Relaxed structures from a DFT study of an ordered monolayer of the amine C10H6F17N (R-NH2 → RNH2*, R = 1H,1H,2H,2H-perfluorodecyl) on bare monoclinic HfO2(-111)

They can include metastable forms, forms that only their symmetry keeps from distorting, and reference structures, such as a clean host or a free molecule. Many lattices were held, and may come from another functional. Learned potentials proposed many of the starting structures, and made any amorphous part.

A slab (30 C, 51 F, 18 H, 24 Hf, 3 N and 48 O atoms), relaxed in rev-vdW-DF2 with the first 24 atoms held:
174
Lattice="-4.9449 11.0328 0 -6.2653 -3.6776 0 0 0 42" pbc="T T F"
O -3.946 3.174 1
O -9.551 6.852 1
O -1.28 0.416 1.448
O -6.885 4.093 1.448
O -7.486 0.5 1.553
O -6.825 7.855 1.553
O -3.707 0.628 1.949
Hf -2.428 2.306 1.904
O -9.312 4.306 1.949
Hf -8.034 5.984 1.904
O -4.494 -1.69 2.136
O -3.834 5.665 2.136
Hf -2.475 -1.122 2.16
Hf -8.08 2.556 2.16
Hf -5.62 0.095 2.445
Hf -5.026 3.994 2.425
Hf -4.96 7.45 2.445
Hf -10.631 7.671 2.425
O -6.045 2.098 2.943
O -5.384 9.454 2.943
O -6.836 -1.469 3.154
O -6.176 5.886 3.154
O -3.357 3.061 3.492
O -8.963 6.738 3.492
O -2.527 -0.772 4.13
O -8.133 2.902 4.136
O -5.23 0.186 4.504
O -4.563 7.533 4.501
O -6.043 -3.412 4.743
O -5.374 3.943 4.74
Hf -6.391 2.031 5.045
Hf -5.731 9.384 5.044
O -7.661 0.43 5.184
O -7.002 7.783 5.169
Hf -6.55 -1.421 5.295
Hf -5.887 5.927 5.265
Hf -3.325 3.534 5.503
Hf -8.94 7.217 5.491
O -2.226 1.677 5.601
O -7.825 5.354 5.594
Hf -3.477 0.065 5.756
Hf -9.081 3.75 5.763
O -4.511 -1.832 6.034
O -3.845 5.517 6.057
O -4.646 1.916 6.28
O -10.253 5.591 6.277
O -1.768 -0.832 6.658
O -7.359 2.858 6.671
O -6.533 -0.929 7.315
O -5.84 6.458 7.272
O -3.024 3.603 7.642
O -8.656 7.271 7.602
O -3.844 -0.002 7.862
O -9.449 3.698 7.865
Hf -4.88 -1.905 8.298
Hf -4.286 2.014 8.309
Hf -4.19 5.468 8.303
Hf -9.896 5.707 8.313
O -6.086 -3.561 8.542
O -5.391 3.805 8.53
Hf -1.848 -0.449 8.705
Hf -7.419 3.267 8.707
Hf -6.812 7.165 8.845
O -5.513 8.823 8.906
Hf -7.489 -0.176 8.965
O -6.157 1.48 8.985
O -8.004 5.338 9.179
O -2.465 1.643 9.252
O -8.647 1.729 9.349
O -7.981 8.992 9.34
O -5.917 -1.161 9.816
O -5.322 6.216 9.81
H -0.594 0.489 10.924
H -6.38 4.665 10.859
N -1.34 -0.222 10.999
N -6.725 3.692 10.978
H -9.422 3.766 10.999
H -5.887 3.113 11.103
F -9.803 6.125 11.115
H -3.946 -1.008 11.209
N -7.871 -0.07 11.337
H -5.834 9.931 11.267
H -7.167 0.637 11.585
H -3.279 4.839 11.588
H -7.465 -0.957 11.652
H -2.756 1.135 11.682
H -3.6 3.101 11.703
C -2.315 0.189 12.029
C -2.889 3.893 11.994
C -9.019 4.02 11.993
C -3.434 -0.846 12.176
C -7.582 3.524 12.169
C -9.207 5.511 12.228
H -7.639 2.446 12.371
F -8.025 6.189 12.444
H -7.987 9.209 12.504
H -3.396 7.162 12.706
F -4.976 0.856 12.811
F -5.626 -1.257 12.967
H -1.809 0.363 12.995
C -4.531 -0.426 13.124
H -7.132 3.984 13.064
F -5.096 8.892 13.146
F -10.438 7.237 13.287
C -10.183 5.9 13.381
C -2.756 3.935 13.525
H -8.276 1.012 13.829
F -4.57 5.47 13.769
H -2.404 2.963 13.907
F -5.01 3.304 13.947
C -4.056 4.265 14.224
C -4.179 -0.448 14.652
F -3.509 -1.614 14.913
F -3.334 0.602 14.915
F -9.157 4.391 14.942
C -9.741 5.627 14.856
F -6.181 0.695 15.24
F -8.811 6.558 15.204
F -5.551 10.355 15.443
F -6.142 -1.515 15.488
C -5.409 -0.37 15.626
F -5.366 8.158 15.722
C -3.902 4.369 15.775
C -4.713 9.348 15.842
F -3.133 5.472 16.034
F -6.023 5.439 16.055
F -3.218 3.259 16.199
F -5.889 3.263 16.455
C -5.239 4.456 16.592
C -5.055 -0.203 17.15
F -4.389 0.973 17.319
C -4.361 9.59 17.348
F -4.234 -1.232 17.515
F -10.004 7.12 17.461
F -7.168 0.774 17.71
F -9.766 4.925 17.738
F -1.473 -0.388 17.93
F -6.934 -1.424 17.958
C -6.312 -0.219 18.098
C -5.043 4.754 18.123
F -6.308 8.438 18.145
F -4.461 5.982 18.25
C -5.615 9.603 18.3
F -7.129 5.814 18.526
F -4.2 3.81 18.637
F -7.062 3.605 18.734
C -6.375 4.762 18.96
C -5.996 -0.009 19.621
F -5.273 1.137 19.778
C -5.28 9.764 19.82
F -10.787 7.206 20.005
F -5.246 -1.063 20.059
F -1.91 2.807 20.188
F -4.574 8.672 20.23
F -7.861 1.32 20.299
F -2.275 -0.01 20.495
C -7.281 0.106 20.518
C -6.152 4.896 20.512
F -7.35 8.832 20.624
F -5.359 5.982 20.752
C -6.527 9.894 20.759
F -8.132 6.177 20.931
F -5.511 3.775 20.956
F -8.263 3.967 21.13
C -7.471 5.058 21.342
F -6.089 9.945 22.037
C -7.006 -0.02 22.054
F -6.661 -1.285 22.378
F -6.017 0.82 22.435
F -1.87 3.982 22.721
C -7.266 5.192 22.888
F -6.54 6.292 23.186
F -6.65 4.105 23.397
F -8.485 5.309 23.462

A slab (30 C, 51 F, 18 H, 24 Hf, 3 N and 48 O atoms), relaxed in rev-vdW-DF2 with the first 24 atoms held:
174
Lattice="-4.9449 11.0328 0 -6.2653 -3.6776 0 0 0 42" pbc="T T F"
O -3.946 3.174 1
O -9.551 6.852 1
O -1.28 0.416 1.448
O -6.885 4.093 1.448
O -7.486 0.5 1.553
O -6.825 7.855 1.553
O -3.707 0.628 1.949
Hf -2.428 2.306 1.904
O -9.312 4.306 1.949
Hf -8.034 5.984 1.904
O -4.494 -1.69 2.136
O -3.834 5.665 2.136
Hf -2.475 -1.122 2.16
Hf -8.08 2.556 2.16
Hf -5.62 0.095 2.445
Hf -5.026 3.994 2.425
Hf -4.96 7.45 2.445
Hf -10.631 7.671 2.425
O -6.045 2.098 2.943
O -5.384 9.454 2.943
O -6.836 -1.469 3.154
O -6.176 5.886 3.154
O -3.357 3.061 3.492
O -8.963 6.738 3.492
O -2.527 -0.768 4.132
O -8.131 2.902 4.136
O -5.23 0.189 4.506
O -4.563 7.53 4.5
O -6.043 -3.408 4.743
O -5.375 3.941 4.742
Hf -6.391 2.032 5.05
Hf -5.733 9.384 5.041
O -7.661 0.43 5.185
O -7.003 7.785 5.16
Hf -6.549 -1.417 5.297
Hf -5.887 5.926 5.263
Hf -3.325 3.532 5.505
Hf -8.939 7.223 5.486
O -2.223 1.678 5.604
O -7.825 5.356 5.597
Hf -3.475 0.068 5.76
Hf -9.076 3.747 5.761
O -4.511 -1.825 6.034
O -3.847 5.515 6.056
O -4.644 1.913 6.284
O -10.254 5.591 6.264
O -1.761 -0.834 6.665
O -7.367 2.852 6.676
O -6.531 -0.926 7.322
O -5.84 6.472 7.265
O -3.021 3.602 7.648
O -8.658 7.278 7.589
O -3.834 0.005 7.867
O -9.448 3.694 7.864
Hf -4.874 -1.896 8.302
Hf -4.287 2.02 8.314
Hf -4.191 5.465 8.295
Hf -9.909 5.709 8.291
O -5.406 3.809 8.481
O -6.077 -3.557 8.571
Hf -1.838 -0.457 8.714
Hf -7.438 3.266 8.727
Hf -6.823 7.167 8.836
O -5.511 8.818 8.918
Hf -7.475 -0.167 8.977
O -6.163 1.5 8.995
O -8.063 5.372 9.198
O -2.457 1.648 9.268
O -7.978 8.99 9.339
O -8.655 1.719 9.362
O -5.889 -1.136 9.818
O -5.351 6.182 9.799
H -6.054 4.564 10.603
N -6.717 3.827 10.941
N -1.39 -0.231 11.033
H -0.381 -0.035 11.049
H -1.846 0.666 11.236
H -3.399 2.555 11.333
N -7.84 -0.121 11.368
H -6.15 3.09 11.377
H -8.114 5.283 11.439
H -3.873 -1.309 11.502
H -7.178 -0.872 11.603
H -6.445 8.786 11.616
H -7.427 0.754 11.707
H -3.495 4.282 11.754
H -9.237 3.091 11.891
C -2.92 3.357 11.921
C -7.558 4.493 11.96
C -6.687 9.775 12.037
C -3.23 -1.162 12.389
C -8.533 3.525 12.626
H -6.93 4.971 12.726
H -3.452 -0.167 12.811
F -8.442 7.562 12.9
H -6.088 9.905 12.949
H -7.985 2.705 13.122
F -10.134 5.222 13.092
F -5.007 1.825 13.171
F -5.904 -2.815 13.359
C -2.924 2.969 13.408
C -8.522 8.835 13.434
H -2.38 2.022 13.568
F -5.055 3.96 13.74
C -9.326 4.266 13.686
F -5.042 6.662 13.762
C -4.34 2.797 13.918
F -5.433 -0.751 13.968
H -2.429 3.739 14.02
C -5.015 -2.052 14.077
F -8.475 4.938 14.537
C -3.987 7.03 14.549
F -7.601 8.878 14.465
F -3.271 5.901 14.883
F -6.607 1.467 15.359
C -4.415 2.398 15.424
F -3.84 1.159 15.545
C -5.073 -2.454 15.592
F -1.024 0.309 15.588
F -5.14 8.829 15.576
F -9.468 7.337 15.716
F -6.409 3.594 15.942
F -6.543 6.383 15.914
C -4.514 7.658 15.884
F -7.055 -1.226 16.093
C -5.846 2.362 16.068
F -3.651 3.298 16.111
C -6.503 -2.469 16.247
F -4.324 -1.546 16.283
F -9.706 4.244 16.683
C -5.497 6.748 16.707
F -4.801 5.633 17.08
F -8.153 1.267 17.574
C -5.867 1.947 17.588
F -6.891 8.451 17.596
F -5.429 0.66 17.675
C -6.486 -2.832 17.784
F -2.473 0.05 17.831
F -10.919 6.943 17.913
C -6.08 7.431 17.998
F -7.69 3.35 18.191
F -7.976 6.009 18.192
C -7.279 2.055 18.269
F -5.008 2.755 18.274
F -5.67 -1.956 18.433
F -2.115 2.161 18.403
C -1.624 0.889 18.488
F -5.05 7.935 18.735
C -6.919 6.476 18.92
F -6.132 5.429 19.308
C -7.317 1.638 19.784
F -3.264 4.418 19.82
F -6.837 0.368 19.91
F -8.248 8.217 19.883
C -1.597 0.476 20.002
F -3.932 -0.128 20.1
F -6.128 10.214 20.099
F -3.045 6.586 20.215
C -7.48 7.141 20.221
C -2.484 5.36 20.421
F -9.476 5.813 20.447
F -6.51 2.485 20.489
C -2.976 0.58 20.739
F -0.719 1.269 20.681
F -3.381 1.865 20.833
F -6.437 7.555 20.997
C -8.371 6.213 21.112
F -7.681 5.128 21.521
F -2.826 0.082 21.986
C -2.519 5.096 21.966
F -8.756 6.918 22.2
F -1.858 3.962 22.288
F -3.812 4.968 22.343
F -8.238 2.45 22.642

A slab (30 C, 51 F, 18 H, 24 Hf, 3 N and 48 O atoms), relaxed in rev-vdW-DF2 with the first 24 atoms held:
174
Lattice="6.9255 11.0328 0 -5.6051 3.6776 0 0 0 42" pbc="T T F"
O -3.946 3.174 1
O 2.319 6.852 1
O -0.62 7.771 1.448
O 5.645 11.448 1.448
O -1.22 4.177 1.553
O -0.56 11.532 1.553
Hf -2.428 2.306 1.904
O 2.559 4.306 1.949
Hf -1.768 9.662 1.904
O 3.219 11.661 1.949
O -3.834 5.665 2.136
O 2.431 9.343 2.136
Hf -1.815 6.234 2.16
Hf 4.451 9.911 2.16
Hf 0.645 3.772 2.445
Hf -5.026 3.994 2.425
Hf 1.239 7.671 2.425
Hf 1.305 11.128 2.445
O 0.221 5.776 2.943
O 0.881 13.131 2.943
O -0.571 2.208 3.154
O 0.089 9.564 3.154
O -3.357 3.06 3.492
O 2.908 6.738 3.492
O -1.886 6.562 4.124
O 4.396 10.236 4.143
O 1.016 3.849 4.492
O 1.702 11.205 4.514
O -5.377 3.936 4.733
O 0.891 7.622 4.741
Hf -0.116 5.709 5.029
Hf 0.53 13.05 5.056
O -1.386 4.107 5.247
O 4.878 7.775 5.232
Hf -0.291 2.229 5.266
Hf 0.382 9.603 5.301
Hf -3.339 3.532 5.489
Hf 2.93 7.185 5.516
O -2.244 1.673 5.553
O -1.568 9.027 5.556
Hf -2.856 7.453 5.732
Hf 3.456 11.089 5.777
O -3.856 5.521 6.056
O 2.444 9.174 6.07
O 1.612 5.592 6.271
O 2.275 12.945 6.297
O -1.114 6.614 6.587
O 5.207 10.244 6.686
O -0.323 2.566 7.304
O 0.4 10.027 7.326
O -3.078 3.593 7.616
O 3.227 7.185 7.673
O -3.208 7.337 7.842
O 3.112 11.035 7.88
Hf -4.215 5.451 8.339
Hf 2.087 9.087 8.319
Hf 2.632 13.037 8.336
Hf 2.006 5.654 8.417
O -0.016 5.096 8.54
Hf -1.157 6.871 8.549
O -5.38 3.798 8.742
O 0.871 7.422 8.662
Hf 5.099 10.591 8.747
Hf -1.253 3.48 8.802
O 0.763 12.483 8.918
Hf -0.511 10.805 8.979
O -1.648 8.858 9.206
O -2.461 1.674 9.298
O 3.921 8.993 9.329
O -2.368 5.353 9.378
O 0.326 2.719 9.808
O 1.107 9.915 9.804
H 1.086 4.25 10.511
N 1.527 5.188 10.702
H 0.158 6.805 10.77
N 5.456 10.524 11.101
H 0.535 13.436 11.111
H -1.258 9.541 11.237
H -0.435 1.328 11.271
H 2.365 4.991 11.255
N -0.873 10.479 11.412
H -1.102 4.72 11.51
C 0.609 6.068 11.457
H 4.589 10.127 11.476
H 0.114 10.326 11.655
C 5.946 11.662 11.928
H 4.09 12.8 11.855
H 3.082 7.972 11.968
F -2.222 6.925 12.123
C -0.471 5.291 12.21
H 1.192 6.676 12.162
C 3.984 7.542 12.435
C -2.115 1.4 12.605
H -0.282 0.267 12.701
H 4.604 8.388 12.768
H -0.004 4.587 12.914
C -1.391 6.213 12.981
F 3.167 10.74 12.997
H -1.679 2.271 13.118
F -3.092 4.588 13.252
H 2.969 5.841 13.375
C 4.061 11.6 13.636
C 3.601 6.697 13.667
F -0.668 7.158 13.677
C -2.289 5.427 13.986
F 1.838 8.25 14.026
F 2.287 13.13 13.965
F 1.464 3.213 14.175
H -1.108 9.968 14.164
F 4.941 10.808 14.339
F -1.44 4.669 14.743
C 2.843 7.548 14.672
C 3.24 12.435 14.672
C -3.191 6.269 14.947
F -2.821 2.297 15.245
F 3.699 8.475 15.227
F 1.358 5.803 15.277
F 1.665 10.751 15.25
F -4.764 4.562 15.454
F -2.414 7.213 15.546
C 2.183 6.75 15.84
C 2.534 11.637 15.827
C -3.917 5.441 16.071
F 0.344 8.228 16.187
F 0.751 13.177 16.196
F -0.1 3.285 16.387
F 3.187 6.113 16.512
F 3.494 10.959 16.514
F -2.976 4.757 16.775
C 1.341 7.589 16.867
C 1.729 12.505 16.866
C 0.864 2.625 17.09
F 2.174 8.514 17.427
F 2.594 13.398 17.432
F -0.16 5.836 17.47
F 0.212 10.765 17.469
F -0.687 0.909 17.671
F 1.709 3.527 17.667
C 0.68 6.76 18.03
C 1.06 11.68 18.028
C 0.166 1.812 18.24
F -1.157 8.238 18.366
F 4.842 9.506 18.398
F -1.637 3.342 18.538
F 1.67 6.12 18.712
F 2.042 11.032 18.715
F -4.483 4.831 18.956
C -0.157 7.614 19.053
C 0.234 12.532 19.062
C -0.661 2.694 19.233
F 0.668 8.548 19.61
F 1.071 13.448 19.636
F -1.652 5.864 19.673
F 4.334 7.101 19.67
F 0.174 3.606 19.811
F 4.651 12.08 19.914
C -0.809 6.79 20.22
C -0.423 11.7 20.216
C -1.374 1.932 20.398
F -2.611 8.33 20.591
F 3.31 9.478 20.651
F 0.18 6.154 20.913
F 0.552 11.061 20.923
F -0.486 1.286 21.179
F -2.032 2.845 21.15
C -1.64 7.633 21.248
C 4.34 8.844 21.25
F -3.274 5.951 21.807
F -0.812 8.51 21.884
F 5.106 9.75 21.894
F 3.839 7.976 22.16
C -2.362 6.786 22.352
F -1.479 6.062 23.072
F -3.003 7.641 23.18

A slab (10 C, 17 F, 6 H, 12 Hf, 1 N and 24 O atoms), relaxed in rev-vdW-DF2 with the first 12 atoms held:
70
Lattice="6.2653 3.6776 0 -5.6051 3.6776 0 0 0 42" pbc="T T F"
O -3.946 3.174 1
O 4.985 4.093 1.448
O -1.22 4.177 1.553
Hf -2.428 2.306 1.904
O 2.559 4.306 1.949
O 1.771 1.988 2.136
Hf 3.791 2.556 2.16
Hf 0.645 3.773 2.445
Hf -5.026 3.994 2.425
O 0.221 5.776 2.943
O -0.571 2.208 3.154
O -3.358 3.061 3.492
O 3.723 2.879 4.134
O 1.026 3.843 4.499
O 0.233 0.261 4.731
Hf -0.118 5.697 5.041
Hf -0.281 2.228 5.271
O -1.38 4.1 5.272
O -2.235 1.673 5.539
Hf -3.342 3.507 5.51
Hf 2.756 3.77 5.755
O 1.78 1.823 6.073
O 1.616 5.592 6.285
O 4.522 2.953 6.611
O -0.277 2.563 7.304
O -3.072 3.537 7.669
O 2.423 3.656 7.866
Hf 1.429 1.736 8.342
Hf 2 5.651 8.463
Hf 4.467 3.187 8.581
O 0.011 5.089 8.562
Hf -1.192 3.428 8.838
O -5.378 3.753 8.78
O -2.288 1.55 9.202
O -2.335 5.339 9.379
O 0.398 2.671 9.801
H 1.437 4.101 10.568
N 1.693 5.104 10.747
H 0.14 0.39 11.102
H 2.606 5.099 11.218
H -0.331 5.465 11.162
C 0.643 5.619 11.656
C 0.828 7.104 12.001
F -1.232 2.43 12.216
F 4.085 3.625 12.375
H -4.471 3.595 12.505
H 0.626 5.024 12.585
C 5.334 3.865 12.945
C -0.892 1.704 13.329
F 0.396 2.014 13.674
F -2.292 4.356 13.702
F 3.136 5.489 14.134
F -0.226 6.806 14.113
C -1.847 2.148 14.493
C -1.822 3.693 14.805
F -0.53 4.071 15.031
F 2.654 2.701 15.27
F -1.513 1.471 15.624
F -3.987 3.781 15.793
C -2.689 4.124 16.047
C 2.981 1.982 16.384
F -1.346 5.963 16.753
F 1.824 4.735 16.874
F -2.253 3.443 17.145
F 0.728 2.201 17.167
C 2.021 2.43 17.541
C 2.119 3.944 17.931
F 3.351 4.255 18.385
F 2.295 1.703 18.662
F 1.22 4.185 18.911

A slab (10 C, 17 F, 6 H, 12 Hf, 1 N and 24 O atoms), relaxed in rev-vdW-DF2 with the first 12 atoms held:
70
Lattice="6.2653 3.6776 0 -5.6051 3.6776 0 0 0 42" pbc="T T F"
O -3.946 3.174 1
O 4.985 4.093 1.448
O -1.22 4.177 1.553
Hf -2.428 2.306 1.904
O 2.559 4.306 1.949
O 1.771 1.988 2.136
Hf 3.791 2.556 2.16
Hf 0.645 3.773 2.445
Hf -5.026 3.994 2.425
O 0.221 5.776 2.943
O -0.571 2.208 3.154
O -3.358 3.061 3.492
O 3.723 2.876 4.133
O 1.025 3.845 4.499
O 0.231 0.26 4.729
Hf -0.116 5.695 5.036
Hf -0.284 2.228 5.277
O -1.381 4.1 5.273
O -2.238 1.673 5.546
Hf -3.345 3.51 5.511
Hf 2.751 3.765 5.755
O 1.772 1.822 6.071
O 1.616 5.594 6.291
O 4.528 2.953 6.602
O -0.276 2.575 7.311
O -3.085 3.55 7.674
O 2.411 3.649 7.857
Hf 1.404 1.74 8.368
Hf 2.025 5.633 8.458
Hf 4.482 3.188 8.564
O 0.02 5.086 8.578
Hf -1.215 3.452 8.836
O -5.362 3.734 8.84
O -2.265 1.542 9.126
O -2.338 5.374 9.357
O 0.345 2.67 9.822
H 0.984 4.247 10.499
N 1.678 4.992 10.746
H 1.159 5.752 11.201
H -1.681 1.357 11.276
H 2.813 3.337 11.326
F -2.201 3.674 11.546
C 2.559 4.327 11.742
C 3.871 5.023 12.114
C -2.527 2.783 12.577
H 1.982 4.135 12.663
F -3.819 3.105 12.948
H 4.322 4.436 12.928
F -0.435 5.12 13.223
F -0.373 2.555 13.559
C -1.602 3.118 13.785
F -2.531 5.329 13.921
C -1.372 4.633 14.101
F -2.158 2.527 14.893
F 4.925 3.506 14.98
F 1.194 6.033 15.336
C -0.868 4.879 15.573
C -0.089 6.224 15.756
F -0.032 3.865 15.938
F 0.591 1.207 16.37
F -1.955 4.879 16.397
C -0.063 6.749 17.233
C 0.426 0.433 17.484
F 4.338 3.655 17.505
F -4.026 3.428 17.725
F 0.116 5.695 18.081
F -0.818 2.268 18.419
C 0.178 1.397 18.689
F 1.309 2.098 18.925
F -0.14 0.686 19.795

A slab (10 C, 17 F, 6 H, 12 Hf, 1 N and 24 O atoms), relaxed in rev-vdW-DF2 with the first 12 atoms held:
70
Lattice="6.2653 3.6776 0 -5.6051 3.6776 0 0 0 42" pbc="T T F"
O -3.946 3.174 1
O 4.985 4.093 1.448
O -1.22 4.177 1.553
Hf -2.428 2.306 1.904
O 2.559 4.306 1.949
O 1.771 1.988 2.136
Hf 3.791 2.556 2.16
Hf 0.645 3.773 2.445
Hf -5.026 3.994 2.425
O 0.221 5.776 2.943
O -0.571 2.208 3.154
O -3.358 3.061 3.492
O 3.724 2.88 4.134
O 1.026 3.844 4.499
O 0.233 0.262 4.732
Hf -0.118 5.697 5.04
Hf -0.281 2.229 5.272
O -1.38 4.101 5.269
O -2.234 1.673 5.543
Hf -3.342 3.508 5.51
Hf 2.756 3.771 5.754
O 1.778 1.824 6.073
O 1.616 5.593 6.285
O 4.52 2.95 6.611
O -0.275 2.573 7.305
O -3.069 3.54 7.669
O 2.423 3.659 7.866
Hf 1.43 1.74 8.342
Hf 2.003 5.654 8.46
Hf 4.467 3.189 8.58
O 0.014 5.092 8.57
Hf -1.19 3.432 8.842
O -5.378 3.757 8.768
O -2.286 1.55 9.201
O -2.334 5.342 9.381
O 0.396 2.67 9.807
H 1.43 4.136 10.593
N 1.697 5.138 10.752
H 0.168 0.454 11.055
H 2.61 5.13 11.222
H -0.321 5.542 11.162
C 0.656 5.692 11.651
C 0.869 7.182 11.963
F -1.406 2.512 12.225
H -4.415 3.669 12.437
F 4.14 3.71 12.415
H 0.631 5.12 12.594
C 5.409 3.977 12.927
C -0.822 1.831 13.265
F 0.481 2.231 13.365
F -2.409 4.326 13.811
F 5.498 3.281 14.117
C -1.565 2.22 14.595
F 3.449 5.339 14.555
C -1.711 3.765 14.847
F -0.454 4.294 14.87
F 2.456 2.633 15.44
F -0.869 1.698 15.644
F -3.737 3.665 16.087
C -2.46 4.142 16.182
C 3.085 2.007 16.48
F -1.244 6.157 16.581
F 1.346 4.468 17.093
F -1.835 3.542 17.234
F 1.091 1.834 17.817
C 2.338 2.389 17.806
C 2.156 3.929 18.031
F 3.346 4.568 18.001
F 3.048 1.906 18.866
F 1.592 4.117 19.244
